Relaxed point defects in AlNbN2 (P63/mmc)

Each is one defect in a periodic cell, named by the atoms that it adds and removes. Nearby atoms may have rearranged, and its site needn't be the most stable one. Unless it was free, the lattice is the bulk crystal's, which may come from another functional.

Al in place of one N atom (Al25N47Nb24, charge -1, atomic moments summing to 0.7 μB), loosely relaxed in r2SCAN:
96
Lattice="8.7579 5.0564 0 0 10.1128 0 0 0 10.246" pbc="T T T"
Al 2.953 5.097 0.008
Al 5.85 5.064 0.011
Al 1.476 7.535 0.009
Al 4.326 7.595 0.008
Al 2.903 10.121 0.011
Al 8.756 10.097 0.011
Al 5.802 10.152 0.008
Al 7.279 12.591 0.008
Al 4.43 12.65 0.009
Al 0 1.685 1.014
N 4.38 4.214 1.113
N 1.503 4.283 1.105
N -0.001 6.74 1.113
N 2.918 6.742 1.115
N 5.754 6.746 1.105
N 1.497 9.198 1.107
N 4.375 9.272 1.112
N 7.252 9.34 1.105
N 3 11.801 1.106
N 5.838 11.798 1.115
N 7.259 14.254 1.105
Nb 2.92 3.368 2.577
Nb 1.468 5.909 2.572
Nb 4.366 5.898 2.572
Nb 7.234 5.863 2.598
Nb 0.002 8.427 2.577
Nb 2.928 8.415 2.574
Nb 5.84 8.426 2.579
Nb 8.756 8.5 2.598
Nb 1.526 10.917 2.597
Nb 4.393 10.954 2.574
Nb 7.293 10.967 2.573
Nb 5.834 13.471 2.572
N 0 1.684 4.034
N 1.487 4.231 4.046
N 4.381 4.213 4.022
N 0.001 6.739 4.022
N 2.92 6.74 4.024
N 5.808 6.756 4.047
N 1.463 9.236 4.045
N 4.378 9.27 4.023
N 7.27 9.289 4.047
N 2.95 11.811 4.046
N 5.839 11.798 4.024
N 7.297 14.292 4.046
Al 1.455 2.526 5.12
Al 4.378 2.532 5.124
Al 2.921 5.054 5.125
Al 5.839 5.057 5.116
Al 8.757 5.06 5.119
Al 1.456 7.582 5.124
Al 4.378 7.587 5.125
Al 7.3 7.582 5.12
Al 2.917 10.114 5.118
Al 5.835 10.111 5.125
Al 8.757 10.111 5.116
Al 7.3 12.639 5.125
N 1.458 0.843 6.243
N 2.921 3.374 6.242
N 5.834 3.37 6.237
N 1.458 5.902 6.238
N 4.374 5.898 6.238
N 7.294 5.899 6.242
N 2.918 8.425 6.238
N 5.831 8.431 6.243
N 8.755 8.429 6.242
N 4.379 10.957 6.238
N 7.295 10.959 6.238
N 8.755 13.479 6.242
Nb 1.456 4.22 7.673
Nb 4.388 4.22 7.674
Nb 7.29 4.212 7.673
Nb 2.917 6.742 7.678
Nb 5.831 6.739 7.673
Nb 8.754 6.743 7.703
Nb 1.462 9.268 7.673
Nb 4.365 9.277 7.674
Nb 7.296 9.276 7.673
Nb 2.921 11.795 7.673
Nb 5.836 11.799 7.678
Nb 8.755 11.785 7.674
N 2.984 3.408 9.103
N 1.464 5.894 9.127
N 4.379 5.906 9.126
N 7.283 5.89 9.125
N 2.91 8.423 9.127
N 8.756 8.443 9.125
N 5.772 8.465 9.102
N 1.471 10.947 9.125
N 4.377 10.964 9.127
N 7.291 10.95 9.126
N 8.757 13.408 9.103
N 5.844 13.481 9.126
Al 1.706 2.674 10.193
Al 7.048 7.728 10.193
Al 8.754 14.882 10.192

Nb in place of one Al atom (Al23N48Nb25, charge +2), loosely relaxed in r2SCAN:
96
Lattice="8.7579 5.0564 0 0 10.1128 0 0 0 10.246" pbc="T T T"
Nb -0.001 0.001 -0.001
Al 4.379 2.528 0
Al 1.492 2.588 0
Al 2.919 5.055 0
Al 5.771 5.056 -0.001
Al 1.494 7.526 0
Al 4.379 7.584 0
Al 7.264 7.643 0
Al 2.985 10.112 0.001
Al 5.838 10.114 0
Al 8.757 10.114 0
Al 7.265 12.583 -0.001
N 2.913 1.683 1.109
N -0.001 1.773 1.144
N 1.461 4.228 1.12
N 4.367 4.209 1.121
N 7.224 4.172 1.145
N -0.001 6.749 1.108
N 2.93 6.733 1.12
N 5.843 6.74 1.108
N 1.539 9.225 1.142
N 4.392 9.265 1.12
N 7.296 9.283 1.12
N 5.828 11.79 1.12
Nb 0 3.388 2.573
Nb 2.918 3.371 2.568
Nb 1.461 5.899 2.568
Nb 4.379 5.9 2.566
Nb 7.291 5.905 2.568
Nb 0.001 8.416 2.57
Nb 2.939 8.417 2.572
Nb 5.839 8.427 2.567
Nb 1.47 10.96 2.57
Nb 4.38 10.953 2.568
Nb 7.302 10.957 2.567
Nb 5.826 13.474 2.573
N 0.001 1.683 4.008
N 1.462 4.214 4.009
N 4.379 4.213 4.009
N 0.002 6.742 4.009
N 2.921 6.739 4.01
N 5.84 6.741 4.008
N 1.46 9.269 4.008
N 4.382 9.27 4.011
N 7.298 9.272 4.01
N 2.921 11.797 4.009
N 5.84 11.796 4.009
N 7.301 14.327 4.007
Al 0 0 5.123
Al 1.459 2.527 5.123
Al 4.379 2.529 5.123
Al -0.001 5.057 5.123
Al 2.919 5.056 5.122
Al 5.839 5.057 5.123
Al 1.459 7.585 5.123
Al 4.378 7.584 5.123
Al 7.298 7.584 5.123
Al 2.918 10.113 5.123
Al 5.838 10.113 5.124
Al 7.299 12.643 5.123
N 1.457 0.844 6.239
N 2.918 3.373 6.236
N 5.837 3.373 6.238
N 1.459 5.897 6.236
N 4.375 5.899 6.236
N 7.298 5.899 6.238
N 2.917 8.428 6.238
N 5.835 8.43 6.236
N 8.755 8.428 6.238
N 4.379 10.957 6.236
N 7.295 10.956 6.237
N 8.757 13.486 6.239
Nb 2.934 1.696 7.673
Nb 1.459 4.212 7.679
Nb 4.376 4.214 7.678
Nb 7.289 4.209 7.677
Nb 0 6.723 7.673
Nb 2.916 6.742 7.679
Nb 5.821 6.752 7.674
Nb 8.755 6.754 7.676
Nb 1.467 9.267 7.677
Nb 4.376 9.272 7.68
Nb 7.295 9.27 7.678
Nb 5.836 11.8 7.678
N 1.534 0.885 9.101
N 0 3.365 9.137
N 2.93 3.379 9.127
N 5.845 3.375 9.136
N 1.462 5.886 9.125
N 4.365 5.904 9.126
N 7.219 5.945 9.103
N 0.001 8.34 9.101
N 2.914 8.43 9.138
N 5.827 8.436 9.126
N 7.296 10.943 9.125
N 4.391 10.961 9.126

Nb in place of one Al atom (Al23N48Nb25, charge -2, atomic moments summing to 1.8 μB), loosely relaxed in r2SCAN:
96
Lattice="8.7579 5.0564 0 0 10.1128 0 0 0 10.246" pbc="T T T"
Nb 0 0 0
Al 4.379 2.528 0
Al 1.482 2.566 0
Al 0 5.057 0
Al 2.921 5.06 0
Al 5.795 5.057 0
Al 1.483 7.549 0
Al 4.379 7.585 0
Al 7.274 7.621 0
Al 2.961 10.112 0.001
Al 5.836 10.11 0
Al 7.276 12.604 0
N 2.922 1.689 1.103
N 1.464 4.233 1.112
N 4.363 4.211 1.111
N 2.935 6.732 1.109
N 5.842 6.74 1.103
N 4.396 9.261 1.108
N 7.292 9.283 1.11
N 5.824 11.784 1.112
N 8.756 11.796 1.103
N 7.174 14.25 1.147
N 0.007 1.828 1.15
N 1.588 9.198 1.153
Nb 7.31 5.894 2.546
Nb 0.006 8.434 2.545
Nb 1.46 10.95 2.547
Nb 2.919 3.376 2.567
Nb 5.828 3.368 2.575
Nb 1.463 5.909 2.569
Nb 4.386 5.901 2.568
Nb 2.94 8.416 2.578
Nb 5.841 8.42 2.569
Nb 8.755 8.44 2.575
Nb 4.372 10.947 2.569
Nb 7.293 10.953 2.567
N 0 1.683 4.015
N 2.917 1.688 4.024
N 1.458 4.219 4.019
N 4.373 4.212 4.022
N 7.302 4.216 4.014
N 2.918 6.739 4.027
N 5.838 6.742 4.025
N 1.454 9.273 4.015
N 4.381 9.272 4.028
N 7.296 9.276 4.023
N 5.834 11.797 4.02
N 8.755 11.8 4.024
Al 0 0 5.123
Al 1.457 2.526 5.124
Al 4.379 2.528 5.123
Al 0 5.056 5.123
Al 2.919 5.057 5.123
Al 5.844 5.057 5.122
Al 1.456 7.589 5.122
Al 4.379 7.585 5.123
Al 7.302 7.58 5.124
Al 2.913 10.113 5.124
Al 5.838 10.112 5.123
Al 7.3 12.644 5.122
N 1.456 0.841 6.232
N 0.003 3.369 6.222
N 2.924 3.373 6.226
N 1.461 5.893 6.224
N 4.377 5.897 6.218
N 7.303 5.896 6.231
N -0.001 8.43 6.232
N 2.919 8.428 6.221
N 5.84 8.43 6.219
N 4.384 10.957 6.225
N 7.299 10.951 6.227
N 5.841 13.482 6.222
Nb 2.929 1.69 7.671
Nb 1.464 4.216 7.679
Nb 4.385 4.222 7.677
Nb 7.298 4.219 7.699
Nb 0.001 6.729 7.671
Nb 8.752 6.736 7.701
Nb 2.917 6.75 7.677
Nb 5.817 6.753 7.668
Nb 1.447 9.276 7.7
Nb 4.371 9.267 7.678
Nb 7.296 9.261 7.677
Nb 5.84 11.794 7.679
N 1.584 0.919 9.099
N 0.001 3.374 9.143
N 2.934 3.386 9.134
N 5.836 3.368 9.143
N 1.465 5.886 9.136
N 4.361 5.908 9.138
N 7.17 5.971 9.093
N 2.915 8.43 9.143
N 5.823 8.438 9.137
N 7.294 10.937 9.134
N 4.395 10.958 9.135
N 8.751 13.341 9.096

Nb in place of one Al atom (Al23N48Nb25, charge +1, atomic moments summing to 0.9 μB), loosely relaxed in r2SCAN:
96
Lattice="8.7579 5.0564 0 0 10.1128 0 0 0 10.246" pbc="T T T"
Nb 0 0 0
Al 4.379 2.528 0
Al 1.493 2.574 0
Al -0.001 5.056 0
Al 2.92 5.056 0
Al 5.781 5.052 0
Al 1.492 7.531 0
Al 4.379 7.585 0
Al 7.266 7.639 0
Al 2.976 10.117 0
Al 5.838 10.114 0
Al 7.264 12.596 0
N 2.921 1.687 1.112
N 1.462 4.227 1.117
N 4.364 4.21 1.119
N 0.002 6.748 1.107
N 2.931 6.733 1.119
N 5.844 6.743 1.109
N 1.554 9.225 1.149
N 4.393 9.264 1.117
N 7.296 9.283 1.119
N 5.826 11.788 1.118
N 0.006 1.783 1.15
N 7.194 4.157 1.155
Nb 1.471 0.849 2.571
Nb 0.001 3.392 2.575
Nb 2.918 3.37 2.568
Nb 1.464 5.902 2.569
Nb 4.382 5.897 2.568
Nb 7.295 5.902 2.566
Nb 0 8.423 2.562
Nb 2.938 8.414 2.574
Nb 5.843 8.43 2.568
Nb 4.378 10.952 2.568
Nb 7.3 10.958 2.568
Nb 5.824 13.473 2.579
N 0.001 1.687 4.009
N 2.921 1.686 4.013
N 1.461 4.217 4.013
N 4.377 4.214 4.013
N 0.001 6.744 4.011
N 2.923 6.739 4.014
N 5.841 6.741 4.011
N 1.46 9.269 4.009
N 4.382 9.269 4.014
N 7.298 9.274 4.013
N 5.838 11.795 4.014
N 7.302 14.328 4.011
Al 0 0 5.123
Al 1.458 2.529 5.124
Al 4.379 2.529 5.123
Al -0.001 5.056 5.123
Al 2.92 5.057 5.123
Al 5.84 5.058 5.123
Al 1.458 7.586 5.122
Al 4.378 7.585 5.123
Al 7.299 7.584 5.124
Al 2.918 10.111 5.123
Al 5.838 10.112 5.123
Al 7.299 12.641 5.122
N 1.456 0.842 6.235
N 2.92 3.375 6.231
N 5.837 3.371 6.233
N 1.459 5.895 6.233
N 4.376 5.9 6.233
N 7.298 5.9 6.236
N 2.917 8.429 6.236
N 5.834 8.431 6.232
N 8.756 8.426 6.235
N 4.38 10.957 6.232
N 7.296 10.953 6.234
N 8.757 13.483 6.237
Nb 2.934 1.699 7.667
Nb 1.46 4.211 7.678
Nb 4.378 4.215 7.678
Nb 7.287 4.209 7.674
Nb 2.913 6.739 7.678
Nb 8.757 6.744 7.684
Nb 5.821 6.755 7.672
Nb 1.46 9.268 7.68
Nb 4.376 9.274 7.678
Nb 7.294 9.268 7.677
Nb 5.838 11.801 7.678
Nb 8.757 11.777 7.671
N 2.931 3.382 9.129
N 5.837 3.37 9.134
N 1.461 5.886 9.127
N 4.365 5.905 9.129
N 7.205 5.944 9.098
N 2.913 8.427 9.136
N 5.827 8.437 9.127
N 8.756 8.421 9.138
N 7.295 10.943 9.128
N 1.564 11.013 9.09
N 4.393 10.96 9.128
N 8.751 13.386 9.096

Nb in place of one Al atom (Al23N48Nb25, charge -1, atomic moments summing to 2.6 μB), loosely relaxed in r2SCAN:
96
Lattice="8.7579 5.0564 0 0 10.1128 0 0 0 10.246" pbc="T T T"
Nb 0 0 0
Al 4.379 2.529 0
Al 1.483 2.569 0
Al 0 5.056 0
Al 2.92 5.059 0
Al 5.796 5.057 0.001
Al 1.481 7.548 -0.001
Al 4.379 7.585 0
Al 7.276 7.621 0.001
Al 2.962 10.113 -0.001
Al 5.837 10.111 0
Al 7.275 12.601 0
N 2.921 1.688 1.106
N 1.464 4.231 1.115
N 4.363 4.211 1.114
N 2.931 6.734 1.113
N 5.838 6.742 1.11
N 4.393 9.264 1.112
N 7.293 9.284 1.114
N 5.826 11.786 1.115
N 8.756 11.796 1.106
N 0.001 1.825 1.159
N 7.177 4.143 1.159
N 1.584 9.199 1.158
Nb 0.003 8.426 2.548
Nb 1.463 10.954 2.549
Nb 0.002 3.391 2.577
Nb 2.919 3.374 2.568
Nb 1.461 5.903 2.569
Nb 4.381 5.898 2.569
Nb 7.302 5.897 2.552
Nb 2.941 8.417 2.578
Nb 5.84 8.426 2.569
Nb 4.377 10.951 2.569
Nb 7.296 10.955 2.568
Nb 5.822 13.473 2.577
N 0.001 1.683 4.01
N 2.917 1.685 4.021
N 1.46 4.219 4.019
N 4.375 4.213 4.02
N 2.92 6.739 4.022
N 5.84 6.741 4.018
N 1.457 9.271 4.012
N 4.382 9.271 4.023
N 7.297 9.274 4.02
N 5.835 11.795 4.019
N 8.757 11.801 4.021
N 7.302 14.327 4.009
Al 0 0 5.123
Al 1.458 2.526 5.123
Al 4.379 2.529 5.123
Al 0 5.057 5.123
Al 2.919 5.057 5.123
Al 5.843 5.055 5.124
Al 1.456 7.587 5.122
Al 4.379 7.585 5.123
Al 7.302 7.582 5.124
Al 2.915 10.115 5.122
Al 5.838 10.112 5.123
Al 7.299 12.644 5.123
N 1.456 0.843 6.236
N 0.001 3.369 6.225
N 2.923 3.374 6.227
N 5.84 3.372 6.225
N 1.46 5.895 6.227
N 4.375 5.898 6.223
N 7.3 5.898 6.234
N 2.917 8.429 6.228
N 5.838 8.431 6.225
N 4.382 10.957 6.227
N 7.297 10.951 6.227
N 8.756 13.486 6.237
Nb 2.934 1.697 7.669
Nb 1.461 4.214 7.677
Nb 4.38 4.218 7.678
Nb 7.294 4.215 7.697
Nb 2.918 6.743 7.677
Nb 8.755 6.744 7.698
Nb 5.817 6.752 7.668
Nb 1.455 9.273 7.694
Nb 4.375 9.271 7.677
Nb 7.298 9.268 7.677
Nb 5.84 11.797 7.678
Nb 8.754 11.778 7.669
N 1.58 0.913 9.088
N 0.002 3.373 9.141
N 2.932 3.384 9.131
N 1.464 5.885 9.132
N 4.365 5.905 9.134
N 7.174 5.97 9.088
N 2.919 8.427 9.136
N 5.826 8.436 9.133
N 7.293 10.939 9.132
N 4.394 10.959 9.131
N 8.757 13.344 9.087
N 5.837 13.481 9.141

Nb in place of one N atom (Al24N47Nb25, charge +2), loosely relaxed in r2SCAN:
96
Lattice="8.7579 5.0564 0 0 10.1128 0 0 0 10.246" pbc="T T T"
Al 2.97 5.113 0.005
Al 5.853 5.067 0.016
Al 1.479 7.514 0.005
Al 4.304 7.604 0.005
Al 2.9 10.124 0.017
Al 8.755 10.094 0.016
Al 5.785 10.166 0.005
Al 7.274 12.568 0.005
Al 4.45 12.658 0.006
Nb 0.019 1.674 0.918
N 2.929 1.705 1.111
N 1.481 4.218 1.112
N 4.385 4.219 1.121
N 2.916 6.744 1.121
N 5.814 6.764 1.117
N 1.447 9.25 1.111
N 4.367 9.276 1.124
N 7.267 9.28 1.116
N 5.836 11.799 1.121
N 8.756 11.79 1.121
N 7.306 14.305 1.112
Nb 2.929 3.378 2.577
Nb 1.465 5.902 2.573
Nb 4.369 5.901 2.571
Nb 2.92 8.419 2.574
Nb 5.826 8.436 2.576
Nb 4.386 10.959 2.574
Nb 7.294 10.96 2.571
Nb 5.838 13.476 2.572
Nb 8.755 13.472 2.576
Nb 7.251 5.873 2.677
Nb 8.755 8.48 2.676
Nb 1.515 10.923 2.688
N 2.946 1.709 4.044
N 1.49 4.222 4.041
N 4.383 4.216 4.004
N -0.001 6.737 4.005
N 2.918 6.74 4.011
N 5.814 6.763 4.039
N 1.451 9.235 4.044
N 4.376 9.271 4.007
N 7.268 9.279 4.039
N 5.84 11.799 4.01
N 7.306 14.295 4.042
N 0.001 1.684 4.098
Al 4.382 2.532 5.126
Al 2.924 5.057 5.126
Al 5.831 5.053 5.135
Al 1.456 7.579 5.126
Al 4.376 7.589 5.127
Al 2.928 10.106 5.139
Al 5.833 10.112 5.126
Al 8.756 10.12 5.135
Al 7.299 12.635 5.126
Al 1.462 2.531 5.166
Al 7.295 7.585 5.165
Al 8.756 15.165 5.167
N 2.93 3.379 6.246
N 1.461 5.899 6.233
N 4.377 5.903 6.233
N 2.917 8.426 6.234
N 5.827 8.433 6.245
N 4.378 10.957 6.234
N 7.293 10.953 6.233
N 5.838 13.481 6.233
N 8.755 13.469 6.247
N 7.292 5.897 6.264
N 8.756 8.432 6.264
N 1.462 10.953 6.265
Nb 1.466 4.228 7.671
Nb 4.406 4.232 7.665
Nb 2.918 6.742 7.676
Nb 5.822 6.743 7.675
Nb 8.756 6.741 7.716
Nb 1.463 9.257 7.672
Nb 4.35 9.285 7.667
Nb 7.289 9.282 7.674
Nb 2.932 11.8 7.672
Nb 5.837 11.798 7.677
Nb 8.753 11.762 7.664
Nb 7.288 14.313 7.672
N 3.045 3.444 9.071
N 1.471 5.88 9.131
N 4.388 5.919 9.132
N 2.896 8.426 9.132
N 5.717 8.497 9.077
N 7.285 10.936 9.133
N 4.368 10.975 9.133
N 8.756 13.337 9.07
N 5.86 13.482 9.131
N 1.45 0.847 9.175
N 0 3.359 9.182
N 7.308 5.904 9.181
Al 1.784 2.724 10.073
Al 6.973 7.772 10.095
Al 8.751 14.789 10.073

Nb in place of one N atom (Al24N47Nb25, charge +1, atomic moments summing to 0.8 μB), loosely relaxed in r2SCAN:
96
Lattice="8.7579 5.0564 0 0 10.1128 0 0 0 10.246" pbc="T T T"
Al 2.98 5.129 0.009
Al 5.853 5.067 0.016
Al 1.487 7.501 0.009
Al 4.293 7.606 0.009
Al 2.897 10.125 0.015
Al 8.756 10.094 0.016
Al 5.777 10.176 0.009
Al 7.265 12.551 0.008
Al 4.464 12.658 0.009
Nb 0.01 1.668 0.693
N 4.385 4.219 1.121
N 1.502 4.267 1.115
N 2.918 6.745 1.124
N 5.774 6.757 1.12
N 1.471 9.217 1.112
N 4.368 9.276 1.124
N 7.253 9.319 1.119
N 2.974 11.814 1.116
N 5.836 11.798 1.124
N 8.757 11.791 1.121
N 7.278 14.266 1.113
Nb 0.002 3.419 2.623
Nb 2.922 3.376 2.585
Nb 1.465 5.907 2.58
Nb 4.366 5.898 2.58
Nb 7.259 5.873 2.629
Nb 2.921 8.422 2.58
Nb 5.833 8.433 2.582
Nb 1.501 10.932 2.643
Nb 4.385 10.957 2.581
Nb 7.294 10.965 2.58
Nb 5.834 13.475 2.579
Nb 8.756 13.481 2.584
N 2.935 1.702 4.044
N 1.479 4.218 4.042
N 4.378 4.213 4.016
N 0 6.743 4.015
N 2.918 6.742 4.026
N 5.824 6.756 4.04
N 1.453 9.248 4.044
N 4.38 9.269 4.016
N 7.28 9.275 4.04
N 5.838 11.798 4.026
N 7.303 14.306 4.043
N -0.001 1.687 4.052
Al 1.455 2.528 5.15
Al 4.378 2.53 5.13
Al 2.92 5.057 5.129
Al 5.839 5.058 5.128
Al 8.755 5.06 5.149
Al 1.457 7.583 5.13
Al 4.379 7.587 5.129
Al 7.301 7.583 5.148
Al 2.92 10.112 5.132
Al 5.836 10.111 5.129
Al 8.756 10.111 5.128
Al 7.298 12.639 5.129
N 2.927 3.379 6.246
N 5.841 3.371 6.236
N 1.46 5.895 6.236
N 4.381 5.904 6.236
N 2.914 8.428 6.236
N 5.829 8.432 6.246
N 7.293 10.949 6.236
N 4.375 10.958 6.237
N 8.754 13.471 6.245
N 1.456 0.844 6.262
N 7.299 5.9 6.263
N 8.756 8.425 6.264
Nb 2.926 1.692 7.679
Nb 1.468 4.219 7.678
Nb 4.408 4.233 7.663
Nb 2.92 6.741 7.674
Nb 5.828 6.746 7.68
Nb 8.756 6.741 7.728
Nb 1.457 9.258 7.677
Nb 4.35 9.285 7.666
Nb 7.287 9.274 7.681
Nb 5.837 11.797 7.675
Nb 8.754 11.76 7.661
Nb 7.295 14.314 7.676
N 3.05 3.447 9.071
N 1.474 5.883 9.127
N 4.387 5.92 9.13
N 2.897 8.423 9.13
N 5.713 8.498 9.079
N 7.283 10.936 9.13
N 4.37 10.975 9.13
N 8.756 13.326 9.067
N 5.858 13.478 9.128
N 0.002 3.365 9.187
N 7.301 5.896 9.182
N 1.459 10.953 9.176
Al 1.85 2.771 10.167
Al 6.914 7.807 10.177
Al 8.743 14.706 10.155

N in place of one Al atom (Al23N49Nb24, charge -2), loosely relaxed in r2SCAN:
96
Lattice="8.7579 5.0564 0 0 10.1128 0 0 0 10.246" pbc="T T T"
Al 1.415 2.452 0.013
Al 4.368 2.53 0.005
Al 2.933 5.03 0.002
Al 0.01 5.054 0.01
Al 5.932 5.069 0.004
Al 7.342 7.529 0.011
Al 4.416 7.594 0.002
Al 2.835 10.118 0.017
Al 5.83 10.11 0.008
Al 1.581 7.566 0.148
Al 7.269 12.648 0.079
N 2.92 1.686 1.117
N 1.464 4.218 1.122
N 4.371 4.208 1.117
N 2.96 6.718 1.135
N 5.843 6.745 1.114
N 4.39 9.268 1.124
N 7.3 9.278 1.116
N 5.825 11.787 1.124
N 8.751 11.777 1.14
N -0.001 1.781 1.186
N 1.564 9.212 1.206
N 7.203 14.26 1.195
Nb 7.321 5.884 2.524
Nb 0.003 8.445 2.532
Nb 1.442 10.941 2.53
Nb 0.003 3.386 2.578
Nb 2.91 3.368 2.567
Nb 5.815 3.363 2.585
Nb 1.462 5.898 2.585
Nb 4.39 5.89 2.568
Nb 2.948 8.421 2.598
Nb 5.853 8.428 2.569
Nb 4.37 10.947 2.569
Nb 7.302 10.954 2.58
N 0.003 1.686 4.012
N 2.907 1.681 4.022
N 1.461 4.222 4.032
N 4.366 4.218 4.024
N 7.301 4.216 4.018
N 2.924 6.739 4.033
N 5.847 6.739 4.016
N -0.001 6.757 4.033
N 1.46 9.272 4.021
N 4.386 9.272 4.033
N 7.298 9.274 4.032
N 5.833 11.79 4.025
Al 0.001 0.007 5.117
Al 1.454 2.53 5.124
Al 4.374 2.532 5.125
Al 2.915 5.064 5.128
Al 5.832 5.065 5.109
Al 1.449 7.602 5.132
Al 4.376 7.591 5.123
Al 7.299 7.589 5.119
Al 2.911 10.121 5.13
Al 5.832 10.121 5.13
Al 8.755 10.117 5.127
Al 7.293 12.656 5.128
N 2.914 3.387 6.229
N 5.813 3.378 6.215
N 1.46 5.908 6.237
N 4.355 5.915 6.227
N 7.294 5.938 6.228
N 2.903 8.439 6.249
N 8.755 8.428 6.244
N 5.826 8.456 6.227
N 4.383 10.968 6.233
N 7.283 10.958 6.229
N 1.447 0.854 6.252
N 8.752 13.513 6.272
Nb 2.946 1.718 7.675
Nb 1.464 4.211 7.691
Nb 4.365 4.237 7.685
Nb 7.219 4.305 7.678
Nb 2.914 6.758 7.699
Nb 5.794 6.792 7.659
Nb 8.752 6.759 7.721
Nb 1.475 9.309 7.733
Nb 4.372 9.298 7.692
Nb 7.291 9.276 7.691
Nb 8.739 11.745 7.669
Nb 5.852 11.819 7.694
N 1.596 0.935 9.049
N 7.133 6.052 9.02
N 0 3.375 9.136
N 2.93 3.379 9.13
N 5.841 3.392 9.14
N 1.482 5.853 9.133
N 4.361 5.917 9.131
N 2.959 8.448 9.145
N 5.825 8.462 9.127
N 4.397 10.978 9.134
N 7.298 10.956 9.146
N 0.307 8.051 9.176
N 8.524 14.333 9.221

N in place of one Al atom (Al23N49Nb24, charge -4), loosely relaxed in r2SCAN:
96
Lattice="8.7579 5.0564 0 0 10.1128 0 0 0 10.246" pbc="T T T"
Al 1.411 2.456 0
Al -0.001 5.058 0.008
Al 7.348 7.508 0
Al 1.597 7.562 0.164
Al 7.168 12.611 0.183
N 2.912 1.693 1.115
N 1.46 4.229 1.128
N 4.36 4.213 1.128
N 0.001 6.742 1.125
N 2.969 6.728 1.141
N 5.846 6.748 1.114
N 4.4 9.273 1.128
N 7.3 9.287 1.128
N 5.79 11.783 1.145
N 0 1.784 1.188
N 7.175 4.175 1.231
N 1.583 9.233 1.225
Nb 1.446 0.836 2.533
Nb 7.313 5.893 2.535
Nb 0.002 8.459 2.534
Nb 0 3.395 2.577
Nb 2.905 3.381 2.566
Nb 5.802 3.373 2.605
Nb 1.463 5.911 2.587
Nb 4.388 5.897 2.569
Nb 2.954 8.431 2.602
Nb 5.858 8.436 2.568
Nb 4.374 10.958 2.57
Nb 7.296 10.964 2.589
N 0.001 1.696 4.007
N 2.912 1.695 4.01
N 1.453 4.227 4.019
N 4.359 4.229 4.022
N 7.301 4.22 4.027
N 2.93 6.748 4.022
N 0.001 6.768 4.027
N 5.847 6.753 4.012
N 1.458 9.277 4.025
N 4.402 9.285 4.023
N 7.304 9.283 4.026
N 5.831 11.802 4.023
Al 0 0.017 5.134
Al 1.452 2.549 5.125
Al 4.375 2.544 5.126
Al 2.913 5.076 5.129
Al 5.836 5.081 5.115
Al 4.385 7.601 5.127
Al 7.306 7.604 5.129
Al 2.924 10.136 5.112
Al 5.846 10.134 5.132
Al 0.002 5.091 5.17
Al 1.452 7.588 5.16
Al 7.307 12.647 5.159
N 1.464 0.894 6.208
N 0.002 3.383 6.238
N 2.909 3.4 6.213
N 5.803 3.393 6.202
N 1.485 5.89 6.202
N 4.375 5.922 6.205
N 7.293 5.95 6.211
N 2.955 8.453 6.199
N 5.851 8.458 6.221
N 4.382 10.979 6.205
N 7.283 10.956 6.213
N 8.756 13.505 6.274
Nb 0.002 1.673 7.724
Nb 2.94 1.73 7.666
Nb 1.454 4.24 7.692
Nb 4.344 4.247 7.678
Nb 7.196 4.286 7.666
Nb 2.932 6.765 7.683
Nb 5.816 6.782 7.667
Nb 4.405 9.306 7.679
Nb 7.306 9.294 7.694
Nb 1.557 9.35 7.656
Nb 5.817 11.818 7.685
Nb 8.752 11.901 7.831
N 1.57 0.918 9.051
N 0.002 3.376 9.148
N 2.898 3.392 9.139
N 5.71 3.407 9.123
N 4.372 5.918 9.147
N 7.191 5.968 9.051
N 0.657 8.362 9.14
N 5.86 8.442 9.137
N 3.043 8.46 9.125
N 8.087 13.401 9.147
N 1.491 5.868 9.16
N 7.261 10.913 9.163
N 4.383 10.975 9.153
Al 4.329 2.539 10.233
Al 2.932 5.043 10.244
Al 5.929 5.049 10.234
Al 4.43 7.596 10.234
Al 2.834 10.111 10.234
Al 5.826 10.096 10.244
